Relaxed structures from a DFT study of an adlayer of SiH on Ni/Si-terminated NiSi(111)

They can include metastable forms and reference structures, such as a clean host or a free molecule. Learned potentials proposed many of the starting structures, and made any amorphous part.

A slab (H15Ni42Si63), relaxed in rev-vdW-DF2 with the first 51 atoms held:
120
Lattice="12.2077 0 0 -3.6401 9.4845 0 0 0 25" pbc="T T F"
Si 10.925 0.632 6
Si 5.643 3.794 6
Si 0.36 6.955 6
Ni 10.224 2.833 6.214
Ni 4.942 5.995 6.214
Ni -0.341 9.156 6.214
Si 5.426 0.475 6.349
Si 0.144 3.637 6.349
Si 7.069 6.798 6.349
Si 1.746 1.488 6.425
Si 8.671 4.65 6.425
Si 3.389 7.811 6.425
Ni 3.874 2.291 6.56
Ni -1.409 5.453 6.56
Ni 5.516 8.614 6.56
Si 8.455 1.331 6.774
Si 3.172 4.492 6.774
Si -2.11 7.654 6.774
Ni 6.365 2.25 7.511
Ni 1.083 5.412 7.511
Ni 8.008 8.573 7.511
Ni -0.119 1.743 7.78
Ni 6.806 4.905 7.78
Ni 1.523 8.066 7.78
Si 9.998 2.662 8.517
Si 4.716 5.824 8.517
Si -0.567 8.985 8.517
Ni 2.372 1.702 8.731
Ni 9.297 4.863 8.731
Ni 4.015 8.025 8.731
Si 6.102 0.357 8.942
Si 4.499 2.505 8.866
Si 0.82 3.518 8.942
Si -0.783 5.667 8.866
Si 7.745 6.68 8.942
Si 6.142 8.828 8.866
Ni 8.229 1.16 9.077
Ni 2.947 4.321 9.077
Ni -2.336 7.483 9.077
Si 0.603 0.2 9.291
Si 7.528 3.361 9.291
Si 2.246 6.522 9.291
Ni 10.721 1.119 10.028
Ni 5.438 4.28 10.028
Ni 0.156 7.441 10.028
Ni 4.236 0.612 10.296
Ni -1.046 3.773 10.296
Ni 5.879 6.934 10.296
Si 2.147 1.531 11.033
Si 9.072 4.692 11.033
Si 3.789 7.854 11.033
Ni 6.717 0.574 11.172
Ni 1.448 3.729 11.19
Ni 8.369 6.901 11.237
Si 8.826 1.295 11.378
Si 3.569 4.509 11.36
Si -0.103 5.556 11.422
Si -1.712 7.73 11.401
Si 5.161 2.399 11.481
Si 6.776 8.707 11.53
Ni 7.288 3.199 11.635
Ni 2.027 6.346 11.596
Ni 0.356 0.02 11.678
Si -0.286 2.23 11.734
Si 6.626 5.403 11.779
Si 1.331 8.577 11.8
Ni 9.779 3.047 12.45
Ni 4.496 6.259 12.502
Ni 2.826 0.021 12.64
Ni 3.309 2.678 12.839
Ni -1.988 5.721 12.805
Ni 4.923 8.951 13.001
Si 6.456 0.55 13.428
Si 1.31 3.438 13.613
Si 8.138 6.726 13.55
Ni 0.512 5.648 13.703
Si -0.894 7.468 13.838
Ni 5.726 2.635 13.889
Si 2.608 6.31 13.901
Ni 7.389 8.842 13.895
Ni -0.499 1.854 13.958
Si 7.896 3.167 13.987
Ni 6.413 5.092 13.961
Si 0.972 0.129 14.087
Si -1.087 4.041 14.066
Ni 1.197 8.454 14.079
Si 9.472 1.273 14.158
Si 4.142 4.41 14.182
Si 5.712 7.227 14.328
Si 3.967 1.103 14.43
Si 9.025 5.021 14.937
Si 3.437 8.276 14.874
H 1.315 3.597 15.428
Si -1.799 8.298 15.843
Si 0.676 2.212 15.883
Si 0.451 5.889 16.018
Si 6.03 2.935 16.186
Si 7.159 8.757 16.246
Si 0.49 8.203 16.259
H 3.576 8.773 16.279
Si 9.477 1.185 16.53
Si 2.887 1.766 16.472
Si 3.889 3.86 16.477
H -2.679 7.314 16.546
Si 6.015 6.74 16.676
Si -1.598 4.95 16.757
H 1.537 5.179 16.794
H 6.181 1.643 16.947
H 8.373 9.063 17.097
Si 11.074 2.708 17.32
H 8.262 1.165 17.407
H 4.761 7.039 17.448
Si 6.833 4.676 17.532
H 1.087 8.876 17.462
H 3.661 4.827 17.599
H 3.087 1.069 17.78
H 8.28 4.764 17.893
H -2.043 5.675 18.002
H -0.85 2.535 18.792
H 6.104 4.487 18.836

A slab (H15Ni42Si63), relaxed in rev-vdW-DF2 with the first 51 atoms held:
120
Lattice="12.2077 0 0 -3.6401 9.4845 0 0 0 25" pbc="T T F"
Si 10.925 0.632 6
Si 5.643 3.794 6
Si 0.36 6.955 6
Ni 10.224 2.833 6.214
Ni 4.942 5.995 6.214
Ni -0.341 9.156 6.214
Si 5.426 0.475 6.349
Si 0.144 3.637 6.349
Si 7.069 6.798 6.349
Si 1.746 1.488 6.425
Si 8.671 4.65 6.425
Si 3.389 7.811 6.425
Ni 3.874 2.291 6.56
Ni -1.409 5.453 6.56
Ni 5.516 8.614 6.56
Si 8.455 1.331 6.774
Si 3.172 4.492 6.774
Si -2.11 7.654 6.774
Ni 6.365 2.25 7.511
Ni 1.083 5.412 7.511
Ni 8.008 8.573 7.511
Ni -0.119 1.743 7.78
Ni 6.806 4.905 7.78
Ni 1.523 8.066 7.78
Si 9.998 2.662 8.517
Si 4.716 5.824 8.517
Si -0.567 8.985 8.517
Ni 2.372 1.702 8.731
Ni 9.297 4.863 8.731
Ni 4.015 8.025 8.731
Si 6.102 0.357 8.942
Si 4.499 2.505 8.866
Si 0.82 3.518 8.942
Si -0.783 5.667 8.866
Si 7.745 6.68 8.942
Si 6.142 8.828 8.866
Ni 8.229 1.16 9.077
Ni 2.947 4.321 9.077
Ni -2.336 7.483 9.077
Si 0.603 0.2 9.291
Si 7.528 3.361 9.291
Si 2.246 6.522 9.291
Ni 10.721 1.119 10.028
Ni 5.438 4.28 10.028
Ni 0.156 7.441 10.028
Ni 4.236 0.612 10.296
Ni -1.046 3.773 10.296
Ni 5.879 6.934 10.296
Si 2.147 1.531 11.033
Si 9.072 4.692 11.033
Si 3.789 7.854 11.033
Ni 6.701 0.554 11.203
Ni 1.428 3.715 11.237
Ni 8.335 6.887 11.234
Si 8.88 1.355 11.371
Si 3.589 4.544 11.431
Si -1.666 7.743 11.444
Si 5.1 2.377 11.49
Ni 7.285 3.094 11.547
Si -0.144 5.554 11.542
Ni 2.016 6.3 11.508
Si 6.75 8.687 11.485
Ni -3.282 9.457 11.453
Si -0.348 2.187 11.853
Si 6.599 5.35 11.869
Si 1.272 8.545 11.864
Ni 9.749 3.112 12.614
Ni 4.517 6.302 12.598
Ni 2.773 0.078 12.813
Ni 3.292 2.765 12.94
Ni -2.022 5.931 12.88
Ni 4.85 9.088 12.869
Si 6.724 1.292 13.379
Si 1.108 3.707 13.483
Si 8.084 7.174 13.461
Si 0.585 0.113 13.623
Si 7.765 3.573 13.733
Si 2.451 6.64 13.69
Si 9.704 1.061 14.185
Si 4.538 1.317 14.232
Ni -0.497 2.131 14.231
Si 4.398 4.464 14.194
Ni 1.063 8.431 14.19
Ni 6.481 5.419 14.273
Si -1.013 7.589 14.305
Si -1.387 4.295 14.385
Ni 0.458 5.692 14.363
Si 5.894 7.704 14.411
Si 1.947 1.742 14.534
Si 3.382 8.586 14.614
Si 8.816 5.529 15.041
Ni 7.699 8.988 15.147
Ni 6.487 2.749 15.426
Si 2.517 5.081 15.626
Si -2.78 7.691 15.939
H 2.188 1.52 15.987
Si 8.427 1.895 16.02
H 3.731 8.759 16.062
H 2.134 3.726 16.193
Si -0.836 2.785 16.449
Si 6.142 5.815 16.537
Si 0.912 8.611 16.473
Si 5.009 1.475 16.585
H 9.74 2.889 16.621
Si -0.293 5.182 16.626
H 4.677 5.867 16.937
Si 6.56 8.156 17.008
H -0.479 8.734 17.065
Si 11.726 0.508 17.179
H 8.459 1.146 17.324
H -1.515 5.711 17.324
Si 1.625 6.471 17.303
H 3.973 2.156 17.446
H -2.574 7.623 17.434
H 5.2 8.616 17.435
Si 6.848 3.781 17.471
H 0.798 0.395 17.951
H 8.264 3.875 17.982
H 6.049 3.344 18.667
H 2.152 6.345 18.709

A slab (H15Ni42Si63), relaxed in rev-vdW-DF2 with the first 51 atoms held:
120
Lattice="12.2077 0 0 -3.6401 9.4845 0 0 0 25" pbc="T T F"
Si 10.925 0.632 6
Si 5.643 3.794 6
Si 0.36 6.955 6
Ni 10.224 2.833 6.214
Ni 4.942 5.995 6.214
Ni -0.341 9.156 6.214
Si 5.426 0.475 6.349
Si 0.144 3.637 6.349
Si 7.069 6.798 6.349
Si 1.746 1.488 6.425
Si 8.671 4.65 6.425
Si 3.389 7.811 6.425
Ni 3.874 2.291 6.56
Ni -1.409 5.453 6.56
Ni 5.516 8.614 6.56
Si 8.455 1.331 6.774
Si 3.172 4.492 6.774
Si -2.11 7.654 6.774
Ni 6.365 2.25 7.511
Ni 1.083 5.412 7.511
Ni 8.008 8.573 7.511
Ni -0.119 1.743 7.78
Ni 6.806 4.905 7.78
Ni 1.523 8.066 7.78
Si 9.998 2.662 8.517
Si 4.716 5.824 8.517
Si -0.567 8.985 8.517
Ni 2.372 1.702 8.731
Ni 9.297 4.863 8.731
Ni 4.015 8.025 8.731
Si 6.102 0.357 8.942
Si 4.499 2.505 8.866
Si 0.82 3.518 8.942
Si -0.783 5.667 8.866
Si 7.745 6.68 8.942
Si 6.142 8.828 8.866
Ni 8.229 1.16 9.077
Ni 2.947 4.321 9.077
Ni -2.336 7.483 9.077
Si 0.603 0.2 9.291
Si 7.528 3.361 9.291
Si 2.246 6.522 9.291
Ni 10.721 1.119 10.028
Ni 5.438 4.28 10.028
Ni 0.156 7.441 10.028
Ni 4.236 0.612 10.296
Ni -1.046 3.773 10.296
Ni 5.879 6.934 10.296
Si 2.147 1.531 11.033
Si 9.072 4.692 11.033
Si 3.789 7.854 11.033
Ni 6.698 0.577 11.238
Ni 1.401 3.739 11.241
Ni 8.345 6.87 11.242
Si 5.146 2.395 11.445
Ni 7.308 3.142 11.437
Si 3.587 4.537 11.414
Si -1.7 7.655 11.431
Si 8.879 1.393 11.473
Si -0.127 5.522 11.542
Ni 2.039 6.316 11.541
Si 6.782 8.716 11.495
Ni -3.263 9.47 11.549
Si -0.392 2.227 11.85
Si 6.511 5.338 11.862
Si 1.33 8.523 11.851
Ni -0.738 9.446 12.53
Ni 3.265 2.686 12.741
Ni 4.382 6.27 12.725
Ni 9.608 3.196 12.866
Ni -2.026 5.832 12.93
Ni 4.917 8.983 12.887
Si 6.367 0.681 13.481
Si 8.011 6.74 13.486
Si 7.356 3.202 13.614
Si 1.261 3.71 13.558
Si 1.054 0.406 13.725
Si 2.315 6.556 13.809
Ni 7.517 8.895 13.794
Si -1.001 7.628 14.112
Si 9.589 1.201 14.198
Ni -0.469 2.047 14.177
Si 4.342 4.112 14.221
Ni 6.334 5.242 14.211
Ni 1.076 8.551 14.215
Si -0.918 4.382 14.316
Si 3.994 1.31 14.486
Si 5.727 7.49 14.527
Si 8.779 4.784 14.566
Si 3.469 8.452 14.925
Ni 6.024 2.37 15.154
Ni 0.967 5.555 15.267
Si 1.841 1.931 15.463
Si -3.042 8.176 15.466
Si 7.822 1.097 15.858
Si 2.619 4.19 15.899
H 8.893 4.705 16.049
H 9.077 6.8 16.085
Si 11.173 2.139 16.416
Si 6.048 5.459 16.512
Si 0.715 8.82 16.514
Si -0.452 4.453 16.662
H 1.447 1.409 16.841
H 9.734 2.427 16.796
H 4.569 5.535 16.807
Si 6.231 7.814 16.919
H -0.73 8.833 16.977
Si 4.916 1.624 17.106
Si 1.536 6.715 17.194
Si 8.038 9.382 17.176
H 8.087 0.879 17.331
Si 6.584 3.257 17.264
H 3.024 6.851 17.347
H 2.849 4.269 17.393
H 3.614 2.219 17.559
H -1.379 5.202 17.585
H 5.061 8.14 17.807
H 7.861 3.072 18.019
H 1.038 6.278 18.547
H 8.632 9.244 18.554

A slab (H15Ni42Si63), relaxed in rev-vdW-DF2 with the first 51 atoms held:
120
Lattice="12.2077 0 0 -3.6401 9.4845 0 0 0 25" pbc="T T F"
Si 10.925 0.632 6
Si 5.643 3.794 6
Si 0.36 6.955 6
Ni 10.224 2.833 6.214
Ni 4.942 5.995 6.214
Ni -0.341 9.156 6.214
Si 5.426 0.475 6.349
Si 0.144 3.637 6.349
Si 7.069 6.798 6.349
Si 1.746 1.488 6.425
Si 8.671 4.65 6.425
Si 3.389 7.811 6.425
Ni 3.874 2.291 6.56
Ni -1.409 5.453 6.56
Ni 5.516 8.614 6.56
Si 8.455 1.331 6.774
Si 3.172 4.492 6.774
Si -2.11 7.654 6.774
Ni 6.365 2.25 7.511
Ni 1.083 5.412 7.511
Ni 8.008 8.573 7.511
Ni -0.119 1.743 7.78
Ni 6.806 4.905 7.78
Ni 1.523 8.066 7.78
Si 9.998 2.662 8.517
Si 4.716 5.824 8.517
Si -0.567 8.985 8.517
Ni 2.372 1.702 8.731
Ni 9.297 4.863 8.731
Ni 4.015 8.025 8.731
Si 6.102 0.357 8.942
Si 4.499 2.505 8.866
Si 0.82 3.518 8.942
Si -0.783 5.667 8.866
Si 7.745 6.68 8.942
Si 6.142 8.828 8.866
Ni 8.229 1.16 9.077
Ni 2.947 4.321 9.077
Ni -2.336 7.483 9.077
Si 0.603 0.2 9.291
Si 7.528 3.361 9.291
Si 2.246 6.522 9.291
Ni 10.721 1.119 10.028
Ni 5.438 4.28 10.028
Ni 0.156 7.441 10.028
Ni 4.236 0.612 10.296
Ni -1.046 3.773 10.296
Ni 5.879 6.934 10.296
Si 2.147 1.531 11.033
Si 9.072 4.692 11.033
Si 3.789 7.854 11.033
Ni 6.699 0.578 11.238
Ni 1.401 3.739 11.241
Ni 8.345 6.87 11.242
Si 5.146 2.395 11.446
Ni 7.308 3.143 11.437
Si 3.587 4.537 11.416
Si -1.701 7.654 11.431
Si 8.879 1.393 11.473
Si -0.126 5.522 11.543
Ni 2.039 6.317 11.541
Si 6.782 8.716 11.495
Ni -3.263 9.47 11.55
Si -0.392 2.227 11.85
Si 1.331 8.523 11.85
Si 6.51 5.338 11.862
Ni -0.738 9.446 12.528
Ni 3.265 2.686 12.742
Ni 4.38 6.271 12.728
Ni 9.608 3.196 12.867
Ni -2.026 5.831 12.93
Ni 4.917 8.983 12.886
Si 6.367 0.68 13.48
Si 8.011 6.74 13.486
Si 7.354 3.202 13.614
Si 1.26 3.71 13.557
Si 1.054 0.406 13.724
Si 2.311 6.555 13.81
Ni 7.516 8.896 13.793
Si -1.002 7.63 14.108
Si 9.588 1.201 14.198
Ni -0.47 2.047 14.177
Si 4.344 4.111 14.221
Ni 6.333 5.244 14.211
Ni 1.075 8.553 14.213
Si -0.92 4.381 14.317
Si 3.994 1.309 14.487
Si 5.727 7.492 14.527
Si 8.778 4.784 14.567
Si 3.469 8.45 14.923
Ni 6.025 2.369 15.154
Ni 0.966 5.551 15.267
Si 1.84 1.93 15.46
Si -3.043 8.176 15.464
Si 7.822 1.094 15.86
Si 2.62 4.189 15.896
H 8.887 4.704 16.051
H 9.083 6.8 16.083
Si 11.171 2.137 16.416
Si 6.047 5.46 16.513
Si 0.712 8.819 16.512
Si -0.455 4.452 16.662
H 1.446 1.407 16.837
H 9.733 2.425 16.799
H 4.569 5.537 16.812
Si 6.226 7.814 16.922
H -0.733 8.83 16.976
Si 4.915 1.622 17.106
Si 1.537 6.715 17.191
Si 8.037 9.379 17.174
H 8.087 0.879 17.332
Si 6.582 3.257 17.263
H 3.025 6.851 17.341
H 2.849 4.267 17.39
H 3.613 2.219 17.558
H -1.379 5.204 17.586
H 5.057 8.137 17.812
H 7.864 3.075 18.011
H 1.041 6.277 18.544
H 8.633 9.242 18.552

A slab (H15Ni42Si63), relaxed in rev-vdW-DF2 with the first 51 atoms held:
120
Lattice="12.2077 0 0 -3.6401 9.4845 0 0 0 25" pbc="T T F"
Si 10.925 0.632 6
Si 5.643 3.794 6
Si 0.36 6.955 6
Ni 10.224 2.833 6.214
Ni 4.942 5.995 6.214
Ni -0.341 9.156 6.214
Si 5.426 0.475 6.349
Si 0.144 3.637 6.349
Si 7.069 6.798 6.349
Si 1.746 1.488 6.425
Si 8.671 4.65 6.425
Si 3.389 7.811 6.425
Ni 3.874 2.291 6.56
Ni -1.409 5.453 6.56
Ni 5.516 8.614 6.56
Si 8.455 1.331 6.774
Si 3.172 4.492 6.774
Si -2.11 7.654 6.774
Ni 6.365 2.25 7.511
Ni 1.083 5.412 7.511
Ni 8.008 8.573 7.511
Ni -0.119 1.743 7.78
Ni 6.806 4.905 7.78
Ni 1.523 8.066 7.78
Si 9.998 2.662 8.517
Si 4.716 5.824 8.517
Si -0.567 8.985 8.517
Ni 2.372 1.702 8.731
Ni 9.297 4.863 8.731
Ni 4.015 8.025 8.731
Si 6.102 0.357 8.942
Si 4.499 2.505 8.866
Si 0.82 3.518 8.942
Si -0.783 5.667 8.866
Si 7.745 6.68 8.942
Si 6.142 8.828 8.866
Ni 8.229 1.16 9.077
Ni 2.947 4.321 9.077
Ni -2.336 7.483 9.077
Si 0.603 0.2 9.291
Si 7.528 3.361 9.291
Si 2.246 6.522 9.291
Ni 10.721 1.119 10.028
Ni 5.438 4.28 10.028
Ni 0.156 7.441 10.028
Ni 4.236 0.612 10.296
Ni -1.046 3.773 10.296
Ni 5.879 6.934 10.296
Si 2.147 1.531 11.033
Si 9.072 4.692 11.033
Si 3.789 7.854 11.033
Ni 6.703 0.547 11.242
Ni 1.416 3.739 11.238
Ni 8.326 6.9 11.241
Si 8.865 1.332 11.432
Si -0.136 5.557 11.445
Ni 2.026 6.304 11.437
Si -1.696 7.698 11.415
Si 5.139 2.392 11.495
Ni 7.302 3.146 11.549
Si 3.597 4.554 11.473
Si 6.799 8.684 11.542
Ni -3.244 9.478 11.54
Si 6.533 5.388 11.85
Si -0.312 2.2 11.85
Si 1.228 8.499 11.862
Ni 9.828 3.123 12.529
Ni -2.018 5.847 12.741
Ni -0.902 9.431 12.726
Ni 3.275 2.659 12.887
Ni 4.326 6.357 12.867
Ni 4.9 8.993 12.931
Si 6.369 0.416 13.488
Si 1.085 3.842 13.48
Si 2.073 6.364 13.614
Si 8.186 6.871 13.558
Si 7.979 3.566 13.724
Si 0.67 0.231 13.809
Ni 5.874 2.571 13.794
Si 9.564 1.306 14.111
Ni -0.567 2.228 14.214
Si 4.307 4.362 14.199
Ni 6.457 5.207 14.177
Si -0.941 7.273 14.221
Ni 1.051 8.403 14.211
Si 6.006 7.542 14.318
Si 4.084 1.167 14.528
Si -1.289 4.471 14.486
Si 3.497 7.944 14.566
Si 1.826 2.127 14.923
Ni 0.742 5.53 15.154
Ni 7.89 8.715 15.267
Si 7.522 1.85 15.466
Si 8.766 5.091 15.462
Si 2.539 4.256 15.859
Si -2.665 7.351 15.899
H 3.609 7.866 16.05
H 7.44 0.476 16.088
Si 5.889 5.297 16.415
Si -0.927 2.495 16.513
Si 0.765 8.62 16.512
Si 6.472 7.611 16.662
H 8.372 4.569 16.84
H 4.451 5.586 16.797
H -0.714 8.695 16.807
Si 4.587 1.489 16.921
H 9.835 2.508 16.978
Si -0.366 4.784 17.106
Si -0.104 0.392 17.192
Si 6.395 3.056 17.176
H 1.385 0.532 17.34
H 2.804 4.038 17.331
Si 1.302 6.417 17.263
H -2.435 7.428 17.393
H -1.667 5.38 17.558
H 5.548 8.36 17.588
H 3.418 1.815 17.809
H 2.581 6.233 18.016
H 7.97 9.438 18.546
H 6.99 2.918 18.553
